Relaxed surfaces of Cu3Cd2Ga (P4132)

Miller indices refer to the conventional cell with roughly a = 7.1 Å. A slab's termination, or an adsorbate's site, needn't be the most stable one. Unless it was free, the lattice is the bulk crystal's, which may come from another functional.

A (100) slab with H added as an adsorbate (16 Cd, 24 Cu, 8 Ga and 1 H atoms), relaxed in r2SCAN with the first 24 atoms held:
49
Lattice="7.0852 0 0 0 7.0852 0 0 0 28.4235" pbc="T T F"
Cd 3.472 6.971 6.26
Ga 6.119 0.757 6.716
Cu 4.28 2.472 6.861
Cu 2.833 4.439 6.931
Cd 5.517 4.916 6.914
Cu 0.887 6.363 6.931
Cd 1.609 1.956 7.083
Cu 6.235 2.625 8.441
Ga 0.835 4.391 8.374
Cu 4.496 0.873 8.707
Cu 2.592 6.157 8.708
Cd 3.612 3.468 9.36
Cd 0.081 0.122 9.471
Cu 0.917 2.708 10.275
Cu 6.232 4.431 10.271
Ga 4.454 6.133 10.264
Cu 2.675 0.883 10.367
Cd 5.396 1.855 11.167
Cd 1.665 5.368 11.25
Cu 0.87 0.928 12.097
Ga 2.654 2.666 12.061
Cu 4.408 4.424 12.056
Cu 6.162 6.233 12.066
Cd 7.026 3.625 12.936
Cd 3.488 7.008 12.973
Cu 4.419 2.625 13.813
Cu 2.622 4.402 13.831
Ga 6.203 0.889 13.865
Cu 0.862 6.208 13.875
Cd 1.85 1.686 14.731
Cd 5.226 5.273 14.666
Cu 4.445 0.854 15.62
Cu 6.184 2.686 15.573
Ga 0.924 4.45 15.625
Cu 2.707 6.189 15.616
Cd 3.574 3.476 16.4
Cd 0.104 0.036 16.528
Cu 0.924 2.626 17.234
Cu 6.201 4.505 17.257
Cu 2.672 0.905 17.454
Ga 4.421 6.248 17.494
Cd 5.251 1.749 18.303
Cd 1.971 5.59 18.684
Cu 4.439 4.275 18.964
Cu 6.375 6.211 19.03
Cu 0.781 1.033 19.116
Ga 2.616 2.748 19.215
Cd 7.032 3.635 19.683
H 6.917 0.198 20.142

A (100) slab with H added as an adsorbate (16 Cd, 24 Cu, 8 Ga and 1 H atoms), relaxed in r2SCAN with the first 24 atoms held:
49
Lattice="7.0852 0 0 0 7.0852 0 0 0 28.4235" pbc="T T F"
Cd 3.472 6.971 6.26
Ga 6.119 0.757 6.716
Cu 4.28 2.472 6.861
Cu 2.833 4.439 6.931
Cd 5.517 4.916 6.914
Cu 0.887 6.363 6.931
Cd 1.609 1.956 7.083
Cu 6.235 2.625 8.441
Ga 0.835 4.391 8.374
Cu 4.496 0.873 8.707
Cu 2.592 6.157 8.708
Cd 3.612 3.468 9.36
Cd 0.081 0.122 9.471
Cu 0.917 2.708 10.275
Cu 6.232 4.431 10.271
Ga 4.454 6.133 10.264
Cu 2.675 0.883 10.367
Cd 5.396 1.855 11.167
Cd 1.665 5.368 11.25
Cu 0.87 0.928 12.097
Ga 2.654 2.666 12.061
Cu 4.408 4.424 12.056
Cu 6.162 6.233 12.066
Cd 7.026 3.625 12.936
Cd 3.482 7.011 12.984
Cu 4.419 2.617 13.809
Cu 2.611 4.404 13.832
Ga 6.199 0.881 13.85
Cu 0.864 6.205 13.866
Cd 5.222 5.279 14.645
Cd 1.832 1.695 14.743
Cu 4.471 0.832 15.636
Cu 6.208 2.65 15.561
Ga 0.896 4.476 15.645
Cu 2.691 6.176 15.64
Cd 3.594 3.449 16.382
Cd 0.122 0.056 16.579
Cu 6.088 4.482 17.192
Cu 0.921 2.676 17.263
Cu 2.677 0.941 17.406
Ga 4.346 6.252 17.543
Cd 5.281 1.702 18.437
Cu 4.367 4.28 18.966
Cd 1.96 5.69 18.985
Cu 6.356 6.251 18.963
Cu 0.816 1.068 19.19
Ga 2.613 2.723 19.248
Cd 6.962 3.725 19.622
H 1.75 1.757 20.42

A (100) slab (16 Cd, 24 Cu and 8 Ga atoms), relaxed in r2SCAN with the first 24 atoms held:
48
Lattice="7.0852 0 0 0 7.0852 0 0 0 28.4235" pbc="T T F"
Cd 3.472 6.971 6.26
Ga 6.119 0.757 6.716
Cu 4.28 2.472 6.861
Cu 2.833 4.439 6.931
Cd 5.517 4.916 6.914
Cu 0.887 6.363 6.931
Cd 1.609 1.956 7.083
Cu 6.235 2.625 8.441
Ga 0.835 4.391 8.374
Cu 4.496 0.873 8.707
Cu 2.592 6.157 8.708
Cd 3.612 3.468 9.36
Cd 0.081 0.122 9.471
Cu 0.917 2.708 10.275
Cu 6.232 4.431 10.271
Ga 4.454 6.133 10.264
Cu 2.675 0.883 10.367
Cd 5.396 1.855 11.167
Cd 1.665 5.368 11.25
Cu 0.87 0.928 12.097
Ga 2.654 2.666 12.061
Cu 4.408 4.424 12.056
Cu 6.162 6.233 12.066
Cd 7.026 3.625 12.936
Cd 3.484 7.007 12.975
Cu 4.411 2.618 13.82
Cu 2.62 4.399 13.849
Ga 6.197 0.881 13.853
Cu 0.866 6.209 13.859
Cd 1.851 1.693 14.735
Cd 5.21 5.265 14.657
Cu 4.456 0.839 15.635
Cu 6.205 2.66 15.55
Ga 0.909 4.494 15.639
Cu 2.689 6.203 15.63
Cd 3.619 3.432 16.425
Cd 0.07 0.072 16.538
Cu 0.947 2.673 17.197
Cu 6.138 4.476 17.199
Cu 2.684 0.919 17.459
Ga 4.373 6.241 17.528
Cd 5.149 1.593 18.792
Cu 0.734 1.07 19.032
Cu 4.426 4.267 18.965
Cd 1.965 5.714 18.976
Cu 6.368 6.193 18.972
Ga 2.566 2.795 19.174
Cd 7.006 3.656 19.644

A (111) slab (24 Cd, 36 Cu and 12 Ga atoms), relaxed in r2SCAN with the first 36 atoms held:
72
Lattice="10.02 0 0 5.01 8.6776 0 0 0 25.184" pbc="T T F"
Cd 10.008 2.88 6.061
Cd 7.51 7.248 6.061
Cd 12.542 7.227 6.061
Cd 5.01 2.893 6.217
Ga 10.02 5.785 6.386
Cu 7.509 1.426 6.542
Cu 2.49 1.462 6.542
Cu 5.031 5.79 6.542
Cd 0 0 6.593
Cd 4.95 0.052 6.867
Cd 7.5 4.261 6.867
Cd 2.58 4.365 6.867
Cu 10.053 4.351 8.541
Cu 8.762 6.473 8.541
Cu 11.245 6.531 8.541
Ga 7.522 0.009 8.562
Ga 1.257 2.158 8.562
Cu 3.736 2.159 8.616
Cu 6.282 2.156 8.616
Cu 8.783 2.154 8.568
Cu 5.012 4.363 8.616
Ga 6.251 6.51 8.562
Cu 13.783 6.529 8.568
Cu 7.494 8.671 8.568
Cd 7.605 4.287 10.031
Cd 12.525 4.442 10.031
Cd 9.93 8.626 10.031
Cd 0 0 10.177
Ga 5.01 2.893 10.579
Cu 10.056 2.893 10.579
Cu 7.497 7.2 10.579
Cu 12.507 7.263 10.579
Cd 10.02 5.785 10.98
Cd 2.505 1.343 11.127
Cd 7.605 1.498 11.127
Cd 4.92 5.837 11.127
Cu 5.034 1.436 12.572
Cu 10.026 1.46 12.646
Cu 3.736 3.6 12.572
Cu 6.26 3.642 12.572
Ga 11.252 3.611 12.635
Cu 8.784 3.652 12.647
Ga 7.521 5.805 12.635
Cu 12.486 5.781 12.647
Cu 6.271 7.943 12.646
Cu 8.79 7.922 12.647
Ga 11.286 7.939 12.635
Cu 13.763 7.953 12.646
Cd 2.614 1.4 14.09
Cd 7.501 1.564 14.09
Cd 4.915 5.714 14.09
Cd 10.02 5.785 14.223
Ga 0 0 14.639
Cu 5.101 0.057 14.657
Cu 2.509 4.231 14.657
Cu 7.42 4.389 14.657
Cd 5.01 2.893 15.129
Cd 9.934 2.934 15.462
Cd 12.532 7.136 15.462
Cd 7.594 7.285 15.462
Cu 8.684 0.729 16.53
Cu 1.3 0.792 16.53
Cu 5.046 7.156 16.53
Cu 3.799 0.816 16.603
Cu 7.414 2.882 16.603
Cu 3.817 4.979 16.603
Cu 11.25 5.021 16.602
Cu 8.743 5.102 16.602
Cu 10.067 7.233 16.602
Ga 6.268 0.745 16.918
Ga 2.522 2.877 16.918
Ga 6.241 5.055 16.918

A (111) slab with H added as an adsorbate (24 Cd, 36 Cu, 12 Ga and 1 H atoms), relaxed in r2SCAN with the first 36 atoms held:
73
Lattice="10.02 0 0 5.01 8.6776 0 0 0 25.184" pbc="T T F"
Cd 10.008 2.88 6.061
Cd 7.51 7.248 6.061
Cd 12.542 7.227 6.061
Cd 5.01 2.893 6.217
Ga 10.02 5.785 6.386
Cu 7.509 1.426 6.542
Cu 2.49 1.462 6.542
Cu 5.031 5.79 6.542
Cd 0 0 6.593
Cd 4.95 0.052 6.867
Cd 7.5 4.261 6.867
Cd 2.58 4.365 6.867
Cu 10.053 4.351 8.541
Cu 8.762 6.473 8.541
Cu 11.245 6.531 8.541
Ga 7.522 0.009 8.562
Ga 1.257 2.158 8.562
Cu 3.736 2.159 8.616
Cu 6.282 2.156 8.616
Cu 8.783 2.154 8.568
Cu 5.012 4.363 8.616
Ga 6.251 6.51 8.562
Cu 13.783 6.529 8.568
Cu 7.494 8.671 8.568
Cd 7.605 4.287 10.031
Cd 12.525 4.442 10.031
Cd 9.93 8.626 10.031
Cd 0 0 10.177
Ga 5.01 2.893 10.579
Cu 10.056 2.893 10.579
Cu 7.497 7.2 10.579
Cu 12.507 7.263 10.579
Cd 10.02 5.785 10.98
Cd 2.505 1.343 11.127
Cd 7.605 1.498 11.127
Cd 4.92 5.837 11.127
Cu 5.036 1.434 12.618
Cu 3.734 3.599 12.618
Cu 6.26 3.644 12.618
Cu 10.023 1.463 12.668
Cu 8.778 3.648 12.656
Ga 11.257 3.608 12.653
Ga 7.516 5.803 12.653
Cu 12.491 5.778 12.656
Cu 6.275 7.943 12.668
Cu 8.79 7.929 12.656
Ga 11.287 7.945 12.653
Cu 13.762 7.949 12.668
Cd 2.62 1.409 14.134
Cd 7.49 1.565 14.134
Cd 4.92 5.704 14.134
Cd 10.02 5.785 14.262
Ga 0 0 14.665
Cu 12.474 4.267 14.718
Cu 7.478 4.419 14.718
Cu 10.108 8.67 14.718
Cd 5.01 2.893 15.168
Cd 9.938 2.941 15.471
Cd 12.524 7.136 15.471
Cd 7.598 7.278 15.471
Cu 8.687 0.729 16.554
Cu 1.297 0.79 16.554
Cu 3.793 0.81 16.637
Cu 7.422 2.88 16.637
Cu 3.815 4.988 16.637
Cu 5.045 7.159 16.554
Cu 11.253 5.016 16.723
Cu 8.737 5.101 16.723
Cu 10.069 7.238 16.723
Ga 6.273 0.742 16.96
Ga 2.516 2.873 16.96
Ga 6.24 5.062 16.96
H 10.02 5.785 17.655

A (111) slab with H added as an adsorbate (24 Cd, 36 Cu, 12 Ga and 1 H atoms), relaxed in r2SCAN with the first 36 atoms held:
73
Lattice="10.02 0 0 5.01 8.6776 0 0 0 25.184" pbc="T T F"
Cd 10.008 2.88 6.061
Cd 7.51 7.248 6.061
Cd 12.542 7.227 6.061
Cd 5.01 2.893 6.217
Ga 10.02 5.785 6.386
Cu 7.509 1.426 6.542
Cu 2.49 1.462 6.542
Cu 5.031 5.79 6.542
Cd 0 0 6.593
Cd 4.95 0.052 6.867
Cd 7.5 4.261 6.867
Cd 2.58 4.365 6.867
Cu 10.053 4.351 8.541
Cu 8.762 6.473 8.541
Cu 11.245 6.531 8.541
Ga 7.522 0.009 8.562
Ga 1.257 2.158 8.562
Cu 3.736 2.159 8.616
Cu 6.282 2.156 8.616
Cu 8.783 2.154 8.568
Cu 5.012 4.363 8.616
Ga 6.251 6.51 8.562
Cu 13.783 6.529 8.568
Cu 7.494 8.671 8.568
Cd 7.605 4.287 10.031
Cd 12.525 4.442 10.031
Cd 9.93 8.626 10.031
Cd 0 0 10.177
Ga 5.01 2.893 10.579
Cu 10.056 2.893 10.579
Cu 7.497 7.2 10.579
Cu 12.507 7.263 10.579
Cd 10.02 5.785 10.98
Cd 2.505 1.343 11.127
Cd 7.605 1.498 11.127
Cd 4.92 5.837 11.127
Cu 5.029 1.439 12.601
Cu 10.029 1.455 12.644
Cu 3.741 3.603 12.601
Cu 6.26 3.636 12.601
Cu 6.265 7.942 12.644
Cu 13.766 7.958 12.644
Cu 8.784 3.642 12.678
Ga 11.254 3.607 12.669
Ga 7.517 5.805 12.669
Cu 12.494 5.786 12.678
Cu 8.782 7.927 12.678
Ga 11.289 7.943 12.669
Cd 2.579 1.389 14.164
Cd 7.527 1.539 14.164
Cd 4.923 5.749 14.164
Cd 10.02 5.785 14.272
Ga 0 0 14.663
Cu 5.092 0.062 14.689
Cu 2.518 4.237 14.689
Cu 7.42 4.379 14.689
Cd 5.01 2.893 15.163
Cd 9.939 2.92 15.497
Cd 12.542 7.147 15.497
Cd 7.579 7.288 15.497
Cu 3.784 0.805 16.639
Cu 7.43 2.875 16.639
Cu 3.815 4.998 16.639
Cu 11.245 5.021 16.626
Cu 8.746 5.106 16.626
Cu 10.069 7.228 16.626
Cu 8.721 0.71 16.705
Cu 1.264 0.77 16.705
Cu 5.045 7.197 16.705
Ga 6.273 0.736 16.934
Ga 2.511 2.877 16.934
Ga 6.246 5.065 16.934
H 0 0 17.641

A (110) slab (16 Cd, 24 Cu and 8 Ga atoms), relaxed in r2SCAN:
48
Lattice="7.0852 0 0 0 10.02 0 0 0 24.436" pbc="T T F"
Cu 6.002 7.547 7.59
Cu 2.854 9.988 7.59
Cd 5.422 0.092 8.019
Cd 3.434 7.423 8.019
Ga 0.886 8.768 8.323
Cd 3.356 2.418 8.401
Cd 5.5 5.097 8.401
Cu 0.876 1.225 8.61
Cu 0.895 6.29 8.61
Cu 0.886 3.758 8.74
Ga 6.045 2.462 9.428
Ga 2.811 5.054 9.428
Cu 6.332 7.57 9.959
Cu 2.524 9.965 9.959
Cu 4.428 3.758 10.826
Ga 4.428 8.768 10.921
Cu 4.444 1.223 10.972
Cd 1.829 2.441 11.011
Cd 7.027 5.074 11.011
Cu 4.412 6.292 10.972
Cd 1.736 7.52 11.08
Cd 0.035 10.015 11.08
Cu 6.283 2.533 12.015
Cu 2.573 4.982 12.015
Cu 6.116 7.543 12.421
Cu 2.741 9.992 12.421
Cd 5.372 0.064 13.425
Cd 3.578 2.51 13.356
Cd 5.278 5.005 13.356
Cd 3.484 7.451 13.425
Cu 0.901 1.282 13.464
Ga 0.886 3.758 13.515
Cu 0.87 6.233 13.464
Cu 0.886 8.768 13.61
Cu 6.067 2.56 14.477
Cu 2.79 4.955 14.477
Ga 2.503 0.043 15.008
Ga 6.354 7.472 15.008
Cu 4.428 8.768 15.696
Cu 4.419 1.28 15.826
Cu 4.438 6.235 15.826
Cd 6.899 0.087 16.035
Cd 1.958 7.428 16.035
Ga 4.428 3.758 16.113
Cd 1.88 2.413 16.417
Cd 6.977 5.102 16.417
Cu 6.397 2.537 16.846
Cu 2.46 4.978 16.846

A (110) slab with H added as an adsorbate (16 Cd, 24 Cu, 8 Ga and 1 H atoms), relaxed in r2SCAN with the first 26 atoms held:
49
Lattice="7.0852 0 0 0 10.02 0 0 0 24.436" pbc="T T F"
Cu 6.002 7.547 6.34
Cu 2.854 9.988 6.34
Cd 5.422 0.092 6.769
Cd 3.434 7.423 6.769
Ga 0.886 8.768 7.073
Cd 3.356 2.418 7.151
Cd 5.5 5.097 7.151
Cu 0.876 1.225 7.36
Cu 0.895 6.29 7.36
Cu 0.886 3.758 7.49
Ga 6.045 2.462 8.178
Ga 2.811 5.054 8.178
Cu 6.332 7.57 8.709
Cu 2.524 9.965 8.709
Cu 4.428 3.758 9.576
Cu 4.444 1.223 9.722
Cu 4.412 6.292 9.722
Ga 4.428 8.768 9.671
Cd 1.829 2.441 9.761
Cd 7.027 5.074 9.761
Cd 1.736 7.52 9.83
Cd 0.035 10.015 9.83
Cu 6.283 2.533 10.765
Cu 2.573 4.982 10.765
Cu 6.116 7.543 11.171
Cu 2.741 9.992 11.171
Cd 3.577 2.511 12.111
Cd 5.259 4.996 12.071
Cd 5.369 0.076 12.176
Cu 0.889 1.286 12.221
Cd 3.494 7.434 12.184
Ga 0.884 3.765 12.28
Cu 0.884 6.239 12.279
Cu 0.898 8.771 12.37
Cu 6.047 2.579 13.238
Cu 2.802 4.933 13.234
Ga 6.35 7.485 13.734
Ga 2.497 0.105 13.766
Cu 4.441 8.798 14.425
Cu 4.407 1.295 14.591
Cu 4.469 6.232 14.553
Cd 6.893 0.084 14.807
Cd 2.022 7.556 14.79
Ga 4.354 3.763 14.916
Cd 6.929 5.016 15.033
Cd 1.819 2.478 15.157
Cu 6.332 2.51 15.623
Cu 2.431 5.077 15.641
H 1.44 6.181 16.206

A (110) slab with H added as an adsorbate (16 Cd, 24 Cu, 8 Ga and 1 H atoms), relaxed in r2SCAN with the first 26 atoms held:
49
Lattice="7.0852 0 0 0 10.02 0 0 0 24.436" pbc="T T F"
Cu 6.002 7.547 6.34
Cu 2.854 9.988 6.34
Cd 5.422 0.092 6.769
Cd 3.434 7.423 6.769
Ga 0.886 8.768 7.073
Cd 3.356 2.418 7.151
Cd 5.5 5.097 7.151
Cu 0.876 1.225 7.36
Cu 0.895 6.29 7.36
Cu 0.886 3.758 7.49
Ga 6.045 2.462 8.178
Ga 2.811 5.054 8.178
Cu 6.332 7.57 8.709
Cu 2.524 9.965 8.709
Cu 4.428 3.758 9.576
Cu 4.444 1.223 9.722
Cu 4.412 6.292 9.722
Ga 4.428 8.768 9.671
Cd 1.829 2.441 9.761
Cd 7.027 5.074 9.761
Cd 1.736 7.52 9.83
Cd 0.035 10.015 9.83
Cu 6.283 2.533 10.765
Cu 2.573 4.982 10.765
Cu 6.116 7.543 11.171
Cu 2.741 9.992 11.171
Cd 3.586 2.499 12.137
Cd 5.279 4.999 12.121
Cd 5.38 0.06 12.192
Cu 0.894 1.288 12.199
Cu 0.883 6.236 12.219
Cd 3.5 7.471 12.215
Ga 0.88 3.76 12.307
Cu 0.876 8.781 12.375
Cu 6.053 2.54 13.231
Cu 2.801 4.947 13.231
Ga 2.568 0.07 13.697
Ga 6.339 7.47 13.726
Cu 4.431 6.246 14.596
Cu 4.455 8.776 14.591
Cu 4.483 1.252 14.728
Cd 7.043 0.138 14.774
Cd 1.945 7.446 14.804
Ga 4.448 3.752 14.895
Cd 6.98 5.166 15.213
Cd 1.949 2.404 15.257
Cu 6.475 2.615 15.596
Cu 2.465 4.988 15.602
H 4.971 9.972 15.635
